Relaxed crystal structures

Ba2Ni (C2/m), relaxed in r2SCAN:
{"group": "C2/m", "cell": {"a": 16.528, "b": 4.366, "c": 7.69, "beta": 103.09}, "sites": [["Ba", "4i", 0.0952, 0, 0.2711], ["Ba", "4i", 0.3393, 0, 0.2366], ["Ni", "4i", 0.2558, 0, 0.5479]]}

LiLaNi (Cmcm), relaxed in r2SCAN:
{"group": "Cmcm", "cell": {"a": 3.861, "b": 17.943, "c": 3.98}, "sites": [["Li", "4c", 0, 0.2083, 0.25], ["La", "4c", 0, 0.409, 0.25], ["Ni", "4c", 0, 0.0411, 0.25]]}

Sc6Ni2Ge (Immm), relaxed in r2SCAN:
{"group": "Immm", "cell": {"a": 8.667, "b": 8.781, "c": 9.244}, "sites": [["Sc", "8l", 0, 0.2975, 0.2309], ["Sc", "8m", 0.1997, 0, 0.1725], ["Sc", "8n", 0.2896, 0.3181, 0], ["Ni", "4g", 0, 0.1483, 0], ["Ni", "4i", 0, 0, 0.3689], ["Ge", "2b", 0, 0.5, 0.5], ["Ge", "2d", 0.5, 0, 0.5]]}

Sc6Ni2Ge (P-62m), relaxed in r2SCAN:
{"group": "P-62m", "cell": {"a": 6.816, "c": 4.374}, "sites": [["Sc", "3f", 0.272, 0, 0], ["Sc", "3g", 0.586, 0, 0.5], ["Ni", "2c", "1/3", "2/3", 0], ["Ge", "1b", 0, 0, 0.5]]}

Sr2Ni (Pnma), relaxed in r2SCAN:
{"group": "Pnma", "cell": {"a": 6.865, "b": 4.188, "c": 15.572}, "sites": [["Sr", "4c", 0.8519, 0.25, 0.8419], ["Sr", "4c", 0.6686, 0.25, 0.0885], ["Ni", "4c", 0.0646, 0.25, 0.0086]]}

Sr (Pm-3m), no spin, relaxed in r2SCAN:
{"group": "Pm-3m", "cell": {"a": 12.175}, "sites": [["Sr", "1b", 0.5, 0.5, 0.5], ["Sr", "3c", 0, 0.5, 0.5], ["Sr", "3d", 0.5, 0, 0], ["Sr", "12i", 0, 0.2493, 0.2493], ["Sr", "12j", 0.5, 0.2488, 0.2488]]}
